Relaxed crystal structures

Cu12Zn6ZrGe5Se24 (C2), relaxed in HSE06:
{"group": "C2", "cell": {"a": 17.787, "b": 11.297, "c": 11.253, "beta": 108.43}, "sites": [["Zr", "2a", 0, 0.0002, 0], ["Ge", "2b", 0, 0, 0.5], ["Ge", "4c", 0.3332, -0.0009, 0.1665], ["Ge", "4c", 0.3351, 0.0007, 0.6677], ["Zn", "2a", 0, 0.4992, 0], ["Zn", "2b", 0, 0.5006, 0.5], ["Zn", "4c", 0.3308, 0.4999, 0.1708], ["Zn", "4c", 0.3296, 0.4998, 0.6593], ["Cu", "4c", -0.0002, 0.252, 0.2523], ["Cu", "4c", 0.1678, 0.2512, 0.0838], ["Cu", "4c", 0.1666, 0.2505, 0.5836], ["Cu", "4c", 0.3335, 0.2504, 0.4168], ["Cu", "4c", 0.332, 0.2477, 0.9162], ["Cu", "4c", 0.5, 0.248, 0.2525], ["Se", "4c", 0.0865, 0.13, 0.174], ["Se", "4c", 0.0863, 0.8693, 0.9132], ["Se", "4c", 0.0806, 0.1271, 0.6607], ["Se", "4c", 0.0807, 0.8732, 0.4196], ["Se", "4c", 0.4132, 0.1255, 0.3284], ["Se", "4c", 0.2518, 0.1249, 0.0052], ["Se", "4c", 0.414, 0.8722, 0.0858], ["Se", "4c", 0.2525, 0.8726, 0.2473], ["Se", "4c", 0.415, 0.1273, 0.8294], ["Se", "4c", 0.2544, 0.1281, 0.5087], ["Se", "4c", 0.4142, 0.8747, 0.5845], ["Se", "4c", 0.2537, 0.8739, 0.7452]]}

Cu12Zn6Ge5TeSe24 (C2), relaxed in HSE06:
{"group": "C2", "cell": {"a": 17.769, "b": 11.356, "c": 11.262, "beta": 108.13}, "sites": [["Te", "2a", 0, 0.0059, 0], ["Ge", "2b", 0, 0, 0.5], ["Ge", "4c", 0.3324, -0.0013, 0.1662], ["Ge", "4c", 0.3346, 0.0012, 0.6678], ["Zn", "2a", 0, 0.4978, 0], ["Zn", "2b", 0, 0.503, 0.5], ["Zn", "4c", 0.3334, 0.4989, 0.1701], ["Zn", "4c", 0.3292, 0.5009, 0.658], ["Cu", "4c", 0.0003, 0.2557, 0.2556], ["Cu", "4c", 0.1692, 0.2545, 0.0855], ["Cu", "4c", 0.1666, 0.2505, 0.5847], ["Cu", "4c", 0.3335, 0.2509, 0.4179], ["Cu", "4c", 0.3303, 0.2448, 0.9148], ["Cu", "4c", 0.5008, 0.2458, 0.2538], ["Se", "4c", 0.0929, 0.1418, 0.1874], ["Se", "4c", 0.0873, 0.8588, 0.9128], ["Se", "4c", 0.0801, 0.1265, 0.6608], ["Se", "4c", 0.0807, 0.8732, 0.4191], ["Se", "4c", 0.4121, 0.1253, 0.3276], ["Se", "4c", 0.2502, 0.1232, 0.0051], ["Se", "4c", 0.4136, 0.8716, 0.0863], ["Se", "4c", 0.2519, 0.8725, 0.2475], ["Se", "4c", 0.4149, 0.1253, 0.83], ["Se", "4c", 0.2545, 0.1283, 0.5099], ["Se", "4c", 0.4135, 0.8768, 0.5819], ["Se", "4c", 0.2517, 0.8756, 0.7442]]}

Cu12Zn6Ge5PoSe24 (C2), relaxed in HSE06:
{"group": "C2", "cell": {"a": 17.806, "b": 11.373, "c": 11.271, "beta": 108.39}, "sites": [["Po", "2a", 0, 0.0001, 0], ["Ge", "2b", 0, 0.0005, 0.5], ["Ge", "4c", 0.332, -0.0011, 0.1666], ["Ge", "4c", 0.3349, 0.001, 0.667], ["Zn", "2a", 0, 0.4991, 0], ["Zn", "2b", 0, 0.5011, 0.5], ["Zn", "4c", 0.3325, 0.498, 0.1714], ["Zn", "4c", 0.33, 0.5019, 0.6592], ["Cu", "4c", -0.0008, 0.2562, 0.2554], ["Cu", "4c", 0.1694, 0.2554, 0.0849], ["Cu", "4c", 0.1672, 0.2505, 0.5852], ["Cu", "4c", 0.3336, 0.2509, 0.4187], ["Cu", "4c", 0.3295, 0.2432, 0.9144], ["Cu", "4c", 0.5008, 0.244, 0.2558], ["Se", "4c", 0.0915, 0.1436, 0.185], ["Se", "4c", 0.0911, 0.8547, 0.9085], ["Se", "4c", 0.0805, 0.1269, 0.6609], ["Se", "4c", 0.0804, 0.8741, 0.4188], ["Se", "4c", 0.412, 0.1243, 0.3293], ["Se", "4c", 0.2494, 0.1226, 0.0048], ["Se", "4c", 0.4133, 0.8732, 0.0864], ["Se", "4c", 0.2513, 0.873, 0.2473], ["Se", "4c", 0.4147, 0.1261, 0.8291], ["Se", "4c", 0.2544, 0.1284, 0.5094], ["Se", "4c", 0.4135, 0.8761, 0.5819], ["Se", "4c", 0.2525, 0.8756, 0.7429]]}

PbCu11Zn6AlGe5Se24 (P1), relaxed in HSE06:
{"group": "P1", "cell": {"a": 10.547, "b": 10.568, "c": 11.401, "alpha": 74.1, "beta": 105.01, "gamma": 114.59}, "sites": [["Pb", "1a", 0.012, -0.0045, 0.0001], ["Al", "1a", 0.2645, 0.2538, 0.2658], ["Ge", "1a", 0.0036, -0.0042, 0.5052], ["Ge", "1a", 0.3302, 0.6726, 0.1714], ["Ge", "1a", 0.666, 0.3301, 0.8302], ["Ge", "1a", 0.336, 0.6636, 0.671], ["Ge", "1a", 0.6744, 0.3397, 0.3257], ["Zn", "1a", 0.5063, 0.4962, -0.0047], ["Zn", "1a", 0.5022, 0.5123, 0.5041], ["Zn", "1a", 0.8251, 0.1607, 0.1524], ["Zn", "1a", 0.1571, 0.8246, 0.8304], ["Zn", "1a", 0.8343, 0.1725, 0.6607], ["Zn", "1a", 0.1772, 0.835, 0.3516], ["Cu", "1a", 0.2509, 0.2525, 0.7451], ["Cu", "1a", 0.4368, 0.0895, 0.0867], ["Cu", "1a", 0.0794, 0.4142, 0.9135], ["Cu", "1a", 0.4163, 0.0813, 0.5868], ["Cu", "1a", 0.0873, 0.4262, 0.4145], ["Cu", "1a", 0.5847, 0.9163, 0.4169], ["Cu", "1a", 0.9215, 0.5834, 0.5847], ["Cu", "1a", 0.5727, 0.9148, 0.9153], ["Cu", "1a", 0.9141, 0.5802, 0.08], ["Cu", "1a", 0.7502, 0.7516, 0.2519], ["Cu", "1a", 0.7397, 0.7458, 0.7384], ["Se", "1a", 0.2586, 0.0592, 0.2047], ["Se", "1a", 0.0445, 0.2319, 0.8097], ["Se", "1a", 0.9384, 0.7581, 0.8977], ["Se", "1a", 0.7659, 0.9468, 0.0849], ["Se", "1a", 0.2078, 0.045, 0.6618], ["Se", "1a", 0.0501, 0.2107, 0.3393], ["Se", "1a", 0.9545, 0.793, 0.4201], ["Se", "1a", 0.7938, 0.9572, 0.5762], ["Se", "1a", 0.5373, 0.7137, 0.3269], ["Se", "1a", 0.7109, 0.5358, 0.6674], ["Se", "1a", 0.3677, 0.8721, 0.0049], ["Se", "1a", 0.8702, 0.3751, 0.9913], ["Se", "1a", 0.2854, 0.4569, 0.0911], ["Se", "1a", 0.457, 0.2833, 0.9108], ["Se", "1a", 0.1214, 0.6287, 0.2464], ["Se", "1a", 0.6194, 0.1238, 0.7507], ["Se", "1a", 0.5401, 0.7104, 0.83], ["Se", "1a", 0.7117, 0.5463, 0.1672], ["Se", "1a", 0.3874, 0.8727, 0.514], ["Se", "1a", 0.8726, 0.3836, 0.4878], ["Se", "1a", 0.2893, 0.4632, 0.5831], ["Se", "1a", 0.4715, 0.2988, 0.4241], ["Se", "1a", 0.1296, 0.6216, 0.7465], ["Se", "1a", 0.6347, 0.1303, 0.2575]]}

PbCu12Zn5Ge6Se24 (C2), relaxed in HSE06:
{"group": "C2", "cell": {"a": 17.924, "b": 11.211, "c": 11.362, "beta": 108.06}, "sites": [["Ge", "2a", 0, -0.0011, 0], ["Ge", "2b", 0, 0.0002, 0.5], ["Ge", "4c", 0.3307, -0.0046, 0.1723], ["Ge", "4c", 0.3259, 0.0033, 0.6518], ["Pb", "2a", 0, 0.5156, 0], ["Zn", "2b", 0, 0.5001, 0.5], ["Zn", "4c", 0.3342, 0.5009, 0.1672], ["Zn", "4c", 0.3389, 0.4956, 0.6721], ["Cu", "4c", 0.0033, 0.2496, 0.255], ["Cu", "4c", 0.1694, 0.2491, 0.0892], ["Cu", "4c", 0.1663, 0.249, 0.5823], ["Cu", "4c", 0.3322, 0.2503, 0.4154], ["Cu", "4c", 0.3303, 0.2491, 0.9208], ["Cu", "4c", 0.4963, 0.2516, 0.2531], ["Se", "4c", 0.0796, 0.1262, 0.1593], ["Se", "4c", 0.0806, 0.8707, 0.9197], ["Se", "4c", 0.0796, 0.1266, 0.6605], ["Se", "4c", 0.0792, 0.8711, 0.4213], ["Se", "4c", 0.4129, 0.1244, 0.3283], ["Se", "4c", 0.2532, 0.1223, 0.0096], ["Se", "4c", 0.4049, 0.8574, 0.0954], ["Se", "4c", 0.25, 0.8698, 0.2499], ["Se", "4c", 0.3969, 0.1475, 0.7928], ["Se", "4c", 0.2454, 0.1259, 0.491], ["Se", "4c", 0.4124, 0.8749, 0.5842], ["Se", "4c", 0.2519, 0.8759, 0.7453]]}

LaCu12Zn5AlGe5Se24 (C2), relaxed in HSE06:
{"group": "C2", "cell": {"a": 17.825, "b": 11.4, "c": 11.293, "beta": 108.35}, "sites": [["La", "2a", 0, 0.0034, 0], ["Ge", "2b", 0, 0.0005, 0.5], ["Ge", "4c", 0.3308, 0.0022, 0.1662], ["Ge", "4c", 0.3363, -0.0028, 0.6679], ["Al", "2a", 0, 0.4989, 0], ["Zn", "2b", 0, 0.501, 0.5], ["Zn", "4c", 0.3329, 0.496, 0.1739], ["Zn", "4c", 0.3273, 0.5033, 0.6541], ["Cu", "4c", 0.0004, 0.2532, 0.2545], ["Cu", "4c", 0.1685, 0.2525, 0.0863], ["Cu", "4c", 0.1667, 0.2499, 0.5842], ["Cu", "4c", 0.3338, 0.2505, 0.417], ["Cu", "4c", 0.3299, 0.2463, 0.9173], ["Cu", "4c", 0.4999, 0.247, 0.2554], ["Se", "4c", 0.0969, 0.1426, 0.1958], ["Se", "4c", 0.0942, 0.8553, 0.9044], ["Se", "4c", 0.0806, 0.1272, 0.6604], ["Se", "4c", 0.0814, 0.8737, 0.4205], ["Se", "4c", 0.4125, 0.1234, 0.3295], ["Se", "4c", 0.2484, 0.1224, 0.0022], ["Se", "4c", 0.4154, 0.8744, 0.0838], ["Se", "4c", 0.2528, 0.8719, 0.2473], ["Se", "4c", 0.4173, 0.1245, 0.8341], ["Se", "4c", 0.2579, 0.1287, 0.515], ["Se", "4c", 0.415, 0.876, 0.5818], ["Se", "4c", 0.2532, 0.876, 0.7433]]}

Cu12CdZn5Ge5PoSe24 (C2), relaxed in HSE06:
{"group": "C2", "cell": {"a": 17.904, "b": 11.364, "c": 11.332, "beta": 108.47}, "sites": [["Po", "2a", 0, -0.002, 0], ["Ge", "2b", 0, 0.0005, 0.5], ["Ge", "4c", 0.3305, -0.0024, 0.1693], ["Ge", "4c", 0.3329, 0.0024, 0.6625], ["Cd", "2a", 0, 0.4979, 0], ["Zn", "2b", 0, 0.5008, 0.5], ["Zn", "4c", 0.3324, 0.4977, 0.1714], ["Zn", "4c", 0.3325, 0.502, 0.6613], ["Cu", "4c", 0.0001, 0.2547, 0.2588], ["Cu", "4c", 0.1711, 0.2542, 0.0872], ["Cu", "4c", 0.1673, 0.2505, 0.5849], ["Cu", "4c", 0.3334, 0.2512, 0.4184], ["Cu", "4c", 0.328, 0.2436, 0.9151], ["Cu", "4c", 0.4994, 0.2448, 0.2577], ["Se", "4c", 0.09, 0.1443, 0.1823], ["Se", "4c", 0.0918, 0.8538, 0.9081], ["Se", "4c", 0.0807, 0.1265, 0.6601], ["Se", "4c", 0.0799, 0.8743, 0.4194], ["Se", "4c", 0.4115, 0.1236, 0.3299], ["Se", "4c", 0.2498, 0.1211, 0.0061], ["Se", "4c", 0.4082, 0.866, 0.0919], ["Se", "4c", 0.2498, 0.8732, 0.2491], ["Se", "4c", 0.4099, 0.1328, 0.8189], ["Se", "4c", 0.2523, 0.1287, 0.5051], ["Se", "4c", 0.413, 0.8768, 0.5815], ["Se", "4c", 0.2526, 0.8766, 0.7421]]}
